Relaxed structures: Zn0.3125Cd0.6875Se/MgSe on Zn0.375Cd0.625Se(001)

Each layer is strained to the substrate's lattice, and an alloy is one quasirandom cell.

A superlattice of the two layers (Cd15Mg24Se48Zn9), relaxed in r2SCAN:
96
Lattice="8.4004 0 0 0 8.4004 0 0 0 35.7746" pbc="T T T"
Zn 4.229 0.036 0.674
Zn 8.377 0.026 0.679
Cd 4.238 4.192 0.661
Zn 8.371 4.174 0.683
Se 2.105 0.004 1.958
Se 1.996 4.205 2.05
Se 6.301 0.098 2.08
Se 6.408 4.103 2.176
Cd 2.091 2.077 3.597
Zn 6.324 2.077 3.586
Cd 2.083 6.333 3.596
Cd 6.316 6.328 3.63
Se 4.313 2.099 5.04
Se 8.296 2.086 5.07
Se 0.021 6.298 5.226
Se 4.178 6.297 5.194
Cd 0.015 0.046 6.738
Cd 4.176 0.051 6.727
Cd 0.016 4.139 6.748
Cd 4.179 4.145 6.737
Se 6.3 0.002 8.284
Se 6.296 4.198 8.313
Se 2.088 0.115 8.373
Se 2.099 4.072 8.403
Zn 2.075 2.075 9.87
Cd 6.327 2.084 9.885
Cd 2.071 6.309 9.868
Cd 6.33 6.316 9.879
Se 4.089 1.996 11.293
Se 0.109 2.101 11.388
Se 4.207 6.413 11.43
Se 8.392 6.295 11.527
Zn 0.004 0.044 12.797
Zn 4.197 0.052 12.797
Zn 0.006 4.153 12.808
Cd 4.21 4.159 12.807
Se 2.101 0.017 14.121
Se 6.303 0.135 14.158
Se 1.992 4.195 14.229
Se 6.417 4.074 14.267
Zn 6.329 2.073 15.719
Cd 2.08 6.34 15.745
Cd 6.324 6.336 15.667
Cd 2.087 2.072 15.782
Se 4.334 2.093 17.196
Se 8.277 2.074 17.246
Se 4.224 6.305 17.287
Se 8.379 6.316 17.337
Mg 4.232 0.02 18.726
Mg 4.231 4.178 18.713
Mg 8.374 4.175 18.733
Mg 8.374 0.018 18.772
Se 2.115 0.019 20.196
Se 2.108 4.177 20.178
Se 6.296 4.192 20.241
Se 6.29 0.004 20.26
Mg 2.105 2.102 21.702
Mg 6.297 2.103 21.731
Mg 2.104 6.294 21.665
Mg 6.297 6.294 21.718
Se 0.009 2.1 23.193
Se 4.193 2.1 23.199
Se 0.015 6.298 23.175
Se 4.186 6.298 23.181
Mg 0.004 4.203 24.67
Mg 4.196 4.203 24.672
Mg 0.004 8.395 24.671
Mg 4.196 8.395 24.673
Se 6.299 4.201 26.148
Se 2.101 4.2 26.155
Se 2.1 8.399 26.16
Se 6.3 8.399 26.153
Mg 2.103 2.103 27.64
Mg 6.295 2.103 27.639
Mg 2.104 6.297 27.638
Mg 6.295 6.297 27.637
Se 0.001 2.113 29.115
Se 4.198 2.106 29.133
Se 0 6.288 29.108
Se 4.198 6.296 29.126
Mg 0.004 4.205 30.615
Mg 4.193 4.205 30.627
Mg 0.005 8.397 30.569
Mg 4.193 8.397 30.609
Se 2.093 4.216 32.124
Se 6.304 4.209 32.1
Se 2.077 8.389 32.076
Se 6.321 8.395 32.051
Mg 6.327 2.08 33.54
Mg 2.071 2.081 33.562
Mg 2.067 6.325 33.616
Mg 6.326 6.325 33.568
Se 4.21 1.991 34.965
Se 4.223 6.427 35.014
Se 8.388 2.101 35.075
Se 8.369 6.301 35.126
